Relaxed surfaces of GeHg5Se6Cd12S12 (Cm)

Miller indices refer to the conventional cell with roughly a = 15.5 Å, b = 12.7 Å, c = 10.0 Å, beta = 105.3°. A slab's termination, or an adsorbate's site, needn't be the most stable one. Unless it was free, the lattice is the bulk crystal's, which may come from another functional.

A (010) slab (24 Cd, 2 Ge, 10 Hg, 24 S and 12 Se atoms), relaxed in r2SCAN+rVV10 with the first 24 atoms held:
72
Lattice="9.9453 0 0 3.9053 14.9219 0 0 0 25.0587" pbc="T T F"
Hg 4.09 0.898 11.484
Hg 8.265 1.712 11.484
Se 5.875 2.862 11.484
Se 10.108 3.636 11.484
Hg 8.703 5.908 11.484
Ge 2.776 6.361 11.484
Se 10.51 7.865 11.484
Se 4.488 8.358 11.484
Hg 3.237 10.754 11.484
Hg 7.5 11.515 11.484
Se 5.107 12.664 11.484
Se 9.279 13.498 11.484
S 8.551 0.3 13.611
S 2.687 1.13 13.624
S 7.324 6.068 13.643
S 7.781 10.138 13.621
Cd 4.839 14.229 13.575
Cd 1.585 3.409 13.723
Cd 5.586 4.219 13.743
Cd 6.053 8.261 13.651
Cd 10.136 9.231 13.714
S 11.89 11.064 13.664
Cd 10.765 13.34 13.663
S 3.295 5.262 13.807
S 10.051 3.558 7.149
S 10.386 7.851 7.116
S 4.738 8.59 7.128
S 5.864 2.801 7.152
S 5.127 12.848 7.169
S 9.339 13.478 7.186
Cd 2.757 7.245 7.619
Cd 4.629 0.791 7.806
Cd 8.141 2.174 7.799
Cd 9.243 5.784 7.77
Cd 3.925 10.809 7.783
Cd 7.387 12.139 7.815
S 3.243 5.283 9.086
Cd 1.551 3.381 9.191
Cd 5.538 4.217 9.191
Cd 10.085 9.201 9.203
S 7.3 6.068 9.346
Cd 6.011 8.254 9.26
S 7.737 10.164 9.334
S 11.882 11.026 9.31
Cd 10.735 13.297 9.259
Cd 4.823 14.162 9.284
S 8.542 0.265 9.376
S 2.673 1.1 9.353
Cd 4.138 0.788 15.696
Cd 8.292 1.725 15.693
S 5.898 2.653 15.734
S 9.949 3.637 15.665
Cd 8.778 5.892 15.734
S 4.619 8.539 15.712
Cd 3.484 10.819 15.706
Cd 7.422 11.65 15.654
S 5.132 12.815 15.667
S 9.266 13.465 15.7
S 10.473 7.789 15.76
Cd 2.835 6.699 15.872
Hg 1.873 3.109 17.324
Hg 5.363 4.574 17.34
Hg 11.251 13.244 17.257
Hg 6.565 8.212 17.362
Hg 10.007 9.753 17.398
Se 8.862 0.31 17.84
Se 2.685 0.764 17.907
Ge 4.897 13.809 17.907
Se 7.46 5.923 18.019
Se 7.631 10.462 18.004
Se 12.175 10.95 18.03
Se 3.03 5.29 18.102

A (111) slab (24 Cd, 2 Ge, 10 Hg, 24 S and 12 Se atoms), relaxed in r2SCAN+rVV10 with the first 24 atoms held:
72
Lattice="10.0123 0 0 -3.8084 14.9496 0 0 0 25.0562" pbc="T T F"
Hg 5.539 0.435 11.426
Cd 5.071 4.515 11.394
Hg 0.836 5.551 11.39
Se -1.839 8.439 11.397
Hg 6.364 10.392 11.402
Se 3.541 13.445 11.402
S 6.802 2.671 11.457
Se 2.624 3.566 11.452
S 2.205 7.706 11.465
Cd 0.529 9.611 11.457
S -2.422 12.646 11.5
Cd 5.937 14.573 11.536
S 5.285 5.837 13.52
Se 4.059 0.195 13.615
S -0.1 1.092 13.588
Cd 8.158 2.944 13.582
Se -0.706 5.359 13.602
Cd 3.624 7.736 13.568
Se 4.944 10.047 13.639
S 0.798 10.986 13.564
Hg 3.151 12.017 13.602
Cd -0.967 12.8 13.574
Hg 2.234 2.136 13.654
Ge 7.484 7.254 13.692
Se 7.009 2.717 7.081
Se 2.288 7.745 7.107
S 2.499 3.374 7.173
S -2.098 8.512 7.171
Se -2.491 12.893 7.23
Ge 5.794 14.734 7.161
S 3.786 13.492 7.349
Hg 4.826 3.865 7.657
Cd 1.363 5.462 7.794
Hg 0.2 9.061 7.799
Cd 6.706 10.558 7.846
Cd 6.098 0.428 7.852
Cd 7.606 7.02 9.178
Cd 3.147 11.955 9.249
S 4.078 0.221 9.314
Cd 2.239 2.037 9.301
S -0.608 5.179 9.32
S 5.337 5.903 9.296
S -0.055 0.907 9.361
Cd 8.292 2.879 9.388
Cd 3.649 7.796 9.361
S 4.817 10.062 9.399
S 0.764 11.055 9.356
Cd -0.988 12.932 9.397
Cd 5.84 14.537 15.646
S 6.806 2.727 15.7
S 2.589 3.589 15.72
Cd 4.977 4.515 15.673
S 2.235 7.697 15.678
Cd 0.53 9.592 15.698
S -2.388 12.702 15.667
S 3.494 13.532 15.651
Cd 5.61 0.496 15.774
Cd 0.91 5.54 15.768
Cd 6.481 10.442 15.824
S -1.797 8.579 15.878
Cd 2.214 1.639 17.248
Hg 8.826 3.04 17.319
Cd 7.653 6.627 17.33
Hg 4.24 8.07 17.294
Cd 3.111 11.658 17.255
Hg -0.382 13.048 17.274
S 4.208 0.345 17.862
S -0.393 5.272 17.906
Se 5.294 5.833 17.934
S 5.046 10.29 17.894
Se -0.113 0.817 17.961
Se 0.78 10.887 17.977

A (131) slab (36 Cd, 3 Ge, 15 Hg, 36 S and 18 Se atoms), relaxed in r2SCAN+rVV10 with the first 36 atoms held:
108
Lattice="12.6616 0 0 -0.0496 20.3593 0 0 0 23.2168" pbc="T T F"
S 3.02 14.268 10.866
Cd 3.05 16.79 10.942
S 3.204 0.736 11.004
Se 7.476 0.69 10.973
Cd 3.137 3.266 10.98
Hg 7.445 3.344 10.987
S 11.628 7.523 11.002
S 3.154 7.643 11.012
Se 7.409 7.621 11.002
Cd 3.124 10.194 10.991
Hg 7.464 10.293 10.966
Se 7.448 14.229 10.97
S 11.587 14.43 11.027
Hg 7.436 16.892 10.973
Cd 11.635 3.218 11.133
Cd 11.612 10.052 11.067
Cd 11.588 16.98 11.058
S 11.69 0.696 11.202
Cd 1.086 6.701 12.113
Cd 0.991 13.469 12.126
S 9.546 4.133 12.237
S 1.085 4.164 12.175
Cd 9.554 6.662 12.172
S 1.034 10.933 12.22
S 1.06 17.706 12.217
Cd 1.118 20.235 12.236
Se 5.267 4.167 12.258
Hg 5.221 6.83 12.28
S 9.562 10.951 12.265
Se 5.262 11.193 12.251
Cd 9.614 13.487 12.289
Ge 5.166 13.821 12.303
Se 5.21 17.597 12.272
S 9.489 17.719 12.273
Hg 5.24 20.261 12.251
Cd 9.547 20.256 12.351
Se 1.117 0.44 6.974
Se 0.97 14.105 7.003
S 9.478 0.519 7.051
Se 1.111 7.258 7.116
S 9.461 7.369 7.209
S 5.223 14.197 7.219
S 9.443 14.234 7.164
S 5.278 0.628 7.26
S 5.267 7.354 7.301
Hg 1.215 16.451 7.842
Hg 1.096 2.794 7.876
Cd 9.464 2.811 7.865
Hg 1.05 9.637 7.926
Cd 9.458 9.678 7.929
Cd 9.459 16.545 7.888
Cd 5.291 2.932 7.99
Cd 5.265 9.664 7.995
Cd 5.271 16.484 7.973
Cd 3.128 13.482 8.42
Cd 7.351 13.521 8.364
Cd 7.356 20.297 8.384
Ge 11.543 0.112 8.45
S 7.426 4.113 8.511
Cd 7.388 6.698 8.467
Hg 11.561 6.858 8.488
S 7.364 10.938 8.48
Hg 11.503 13.778 8.543
S 7.358 17.72 8.532
Se 11.636 17.835 8.506
Cd 3.161 20.34 8.539
S 3.173 4.105 8.581
Se 11.601 4.075 8.613
Cd 3.222 6.698 8.608
S 3.176 10.907 8.556
Se 11.587 10.994 8.589
S 3.203 17.743 8.59
S 9.663 7.432 14.61
Se 0.925 7.457 14.648
Se 1.145 14.368 14.616
S 5.355 0.794 14.682
S 9.522 0.841 14.723
Se 1.158 0.894 14.709
Cd 9.451 3.434 14.69
Hg 1.183 3.687 14.7
S 5.325 7.615 14.722
Cd 9.501 10.023 14.677
Hg 1.112 10.196 14.746
S 9.535 14.312 14.68
Cd 9.446 16.897 14.711
Cd 5.322 3.378 14.827
Cd 5.32 10.206 14.788
Hg 1.115 17.141 14.773
Cd 5.313 16.845 14.882
S 5.385 14.284 15.048
Cd 7.455 6.395 15.234
Cd 3.218 6.411 15.335
Hg 11.68 13.055 15.315
Cd 7.402 19.933 15.283
Hg 11.606 19.943 15.322
Cd 7.505 13.049 15.376
Cd 3.252 13.071 15.404
Cd 3.235 19.929 15.358
Se 11.605 4.324 15.932
S 7.419 4.098 15.998
S 3.206 10.731 16.029
S 7.461 10.707 15.971
S 7.418 17.629 15.993
S 3.248 4.091 16.061
Ge 11.533 6.778 16.117
S 3.219 17.613 16.052
Se 11.574 17.551 16.13
Se 11.589 10.689 16.156

A (101) slab (36 Cd, 3 Ge, 15 Hg, 36 S and 18 Se atoms), relaxed in r2SCAN+rVV10 with the first 36 atoms held:
108
Lattice="12.7699 0 0 0 20.3594 0 0 0 23.0065" pbc="T T F"
Cd 4.294 6.7 10.841
Cd 8.476 6.7 10.841
Cd 4.155 13.526 10.835
Cd 8.615 13.526 10.835
S 4.245 4.172 10.886
S 8.525 4.172 10.886
Se 0 4.445 10.933
S 4.205 10.989 10.873
S 8.565 10.989 10.873
Hg 0 13.513 10.933
Se 0 17.778 10.947
S 4.225 17.758 10.925
S 8.544 17.758 10.925
Cd 4.126 20.295 10.909
Cd 8.644 20.295 10.909
Hg 0 0.082 10.992
Ge 0 7.074 11.037
Se 0 10.849 10.975
Se 6.385 0.734 12.044
Hg 6.385 10.336 12.031
Se 6.385 14.273 12.038
Hg 6.385 16.936 12.045
S 2.137 0.9 12.136
S 10.633 0.9 12.136
Hg 6.385 3.387 12.071
Cd 2.167 3.451 12.146
Cd 10.603 3.451 12.146
Se 6.385 7.665 12.102
S 2.127 14.353 12.103
S 10.643 14.353 12.103
Cd 2.179 16.883 12.144
Cd 10.591 16.883 12.144
S 2.323 7.526 12.165
S 10.447 7.526 12.165
Cd 2.239 10.048 12.172
Cd 10.531 10.048 12.172
Ge 6.385 0.005 7.096
Se 6.385 3.903 7.051
Se 6.385 10.806 7.075
S 2.174 17.663 7.116
S 10.596 17.663 7.116
S 2.222 3.986 7.167
S 10.548 3.986 7.167
S 2.182 10.847 7.151
S 10.588 10.847 7.151
Se 6.385 17.922 7.291
Cd 2.214 6.325 7.807
Cd 10.555 6.325 7.807
Cd 2.191 13.18 7.808
Cd 10.579 13.18 7.808
Cd 2.198 19.985 7.825
Cd 10.572 19.985 7.825
Hg 6.385 6.276 7.854
Hg 6.385 13.178 7.917
Hg 0 3.644 8.223
Se 0 7.562 8.316
Hg 0 10.35 8.272
Hg 0 17.214 8.276
Se 0 0.874 8.435
S 4.28 7.565 8.448
S 8.49 7.565 8.448
Cd 4.232 10.155 8.445
Cd 8.538 10.155 8.445
Se 0 14.43 8.422
S 4.251 14.444 8.444
S 8.519 14.444 8.444
S 4.395 0.669 8.479
S 8.375 0.669 8.479
Cd 4.257 3.257 8.483
Cd 8.513 3.257 8.483
Cd 4.197 17.043 8.481
Cd 8.573 17.043 8.481
S 2.127 10.976 14.535
S 10.643 10.976 14.535
S 2.149 17.74 14.541
S 10.621 17.74 14.541
Cd 2.171 20.33 14.547
Cd 10.599 20.33 14.547
S 2.137 4.183 14.577
S 10.633 4.183 14.577
Se 6.385 4.264 14.598
Cd 2.222 6.769 14.613
Cd 10.548 6.769 14.613
Se 6.385 11.106 14.648
Cd 2.161 13.568 14.562
Cd 10.609 13.568 14.562
Se 6.385 17.729 14.612
Hg 6.385 0.162 14.692
Hg 6.385 7.049 14.75
Ge 6.385 13.763 14.794
Hg 0 2.927 15.133
Hg 0 9.724 15.113
Hg 0 16.525 15.122
Cd 4.226 2.946 15.181
Cd 8.543 2.946 15.181
Cd 4.196 9.789 15.236
Cd 8.574 9.789 15.236
Cd 4.197 16.479 15.245
Cd 8.573 16.479 15.245
Se 0 0.547 15.934
S 4.215 0.626 15.867
S 8.554 0.626 15.867
Se 0 7.352 15.925
Se 0 14.153 15.947
S 4.231 7.482 15.966
S 8.539 7.482 15.966
S 4.148 14.177 15.991
S 8.622 14.177 15.991

A (010) slab (48 Cd, 4 Ge, 20 Hg, 48 S and 24 Se atoms), relaxed in r2SCAN+rVV10:
144
Lattice="9.9453 0 0 -2.1346 29.8438 0 0 0 27.1499" pbc="T T F"
Se 3.125 5.337 6.868
Se 7.45 5.966 7.025
Se 2.06 10.953 7.018
Ge -1.227 28.818 7.034
Se 2.666 0.829 7.14
Se 7.706 10.439 7.095
Se 6.554 29.694 7.279
Hg 1.922 3.176 7.706
Hg 5.384 4.469 7.734
Hg 6.493 8.199 7.741
Hg -0.04 9.374 7.822
Hg 0.6 12.557 8.121
Cd 8.43 1.582 9.124
Cd 2.928 6.647 9.115
Cd 4.252 0.711 9.243
S 5.016 12.873 9.175
S -0.17 17.79 9.207
S 3.941 18.502 9.24
S 4.322 22.813 9.211
S -1.312 23.56 9.217
S 3.358 28.366 9.197
S 6.007 2.617 9.287
Cd 8.742 5.76 9.3
Cd 3.498 10.898 9.31
S 0.045 3.581 9.398
S 0.576 7.634 9.432
S 4.58 8.594 9.359
Cd 7.121 11.601 9.414
S -0.846 27.762 9.4
S -0.959 13.545 9.591
Cd 6.646 22.221 9.68
Cd 8.382 15.969 9.938
Cd 2.073 17.095 9.939
Cd 3.177 20.753 9.852
Cd 7.742 25.754 9.87
Cd 1.478 27.046 9.935
S 7.099 20.216 11.107
S 3.354 5.258 11.193
Cd 5.623 4.102 11.307
Cd 4.776 14.039 11.329
Cd 5.392 18.346 11.277
Cd -0.534 19.222 11.266
Cd 4.053 24.161 11.315
Cd 4.722 28.371 11.264
S 8.56 0.375 11.421
S 2.795 1.114 11.375
Cd 1.641 3.377 11.353
S 7.312 6.037 11.403
Cd 5.977 8.174 11.444
Cd 0.131 9.174 11.418
S 7.7 10.106 11.401
S 1.886 11.036 11.357
S 1.234 21.034 11.431
Cd -0.068 23.237 11.377
S 5.806 26.013 11.409
Cd -1.214 29.256 11.435
S 2.437 15.154 11.467
S 6.442 16.023 11.455
S 1.697 25.082 11.481
Cd 0.731 13.267 11.568
Hg 4.045 0.843 13.575
Hg 8.272 1.672 13.575
Se 5.876 2.819 13.575
Se 0.217 3.605 13.575
Hg 8.646 5.773 13.575
Ge 2.765 6.245 13.575
Se 0.554 7.763 13.575
Se 4.397 8.313 13.575
Hg 3.164 10.702 13.575
Hg 7.325 11.362 13.575
Se 5.004 12.662 13.575
Se -0.906 13.493 13.575
Hg 7.89 15.922 13.575
Hg 2.187 16.619 13.575
Se -0.235 17.84 13.575
Se 4.013 18.559 13.575
Hg 2.626 20.881 13.575
Ge 6.716 21.254 13.575
Se 4.53 22.745 13.575
Se -1.62 23.305 13.575
Hg 7.124 25.819 13.575
Hg 1.533 26.573 13.575
Se -0.907 27.669 13.575
Se 3.363 28.446 13.575
Cd 0.731 13.267 15.581
S 8.56 0.375 15.729
S 7.312 6.037 15.747
Cd 5.977 8.174 15.706
Cd 0.131 9.174 15.732
S 7.7 10.106 15.749
S 2.437 15.154 15.683
S 6.442 16.023 15.695
S 1.234 21.034 15.719
S 1.697 25.082 15.669
S 5.806 26.013 15.741
Cd -1.214 29.256 15.715
S 2.795 1.114 15.775
Cd 1.641 3.377 15.797
Cd 5.623 4.102 15.843
S 1.886 11.036 15.793
Cd 4.776 14.039 15.821
Cd -0.068 23.237 15.773
Cd 4.053 24.161 15.834
Cd 5.392 18.346 15.873
Cd -0.534 19.222 15.884
Cd 4.722 28.371 15.886
S 3.354 5.258 15.957
S 7.099 20.216 16.043
Cd 8.382 15.969 17.212
Cd 2.073 17.095 17.211
Cd 1.478 27.046 17.215
Cd 3.177 20.753 17.298
Cd 7.742 25.754 17.279
Cd 6.646 22.221 17.47
S -0.959 13.545 17.559
S 0.576 7.634 17.718
Cd 7.121 11.601 17.736
S 0.045 3.581 17.752
Cd 8.742 5.76 17.85
S 4.58 8.594 17.791
Cd 3.498 10.898 17.839
S -0.846 27.762 17.75
Cd 4.252 0.711 17.907
S 6.007 2.617 17.862
S -0.17 17.79 17.943
S 3.941 18.502 17.91
S 4.322 22.813 17.939
S -1.312 23.56 17.933
Cd 8.43 1.582 18.026
Cd 2.928 6.647 18.035
S 5.016 12.873 17.975
S 3.358 28.366 17.952
Hg 0.6 12.557 19.029
Hg -0.04 9.374 19.328
Hg 1.922 3.176 19.444
Hg 5.384 4.469 19.416
Hg 6.493 8.199 19.409
Se 6.554 29.694 19.871
Se 2.666 0.829 20.01
Se 7.45 5.966 20.125
Se 7.706 10.439 20.054
Se 2.06 10.953 20.132
Ge -1.227 28.818 20.116
Se 3.125 5.337 20.281
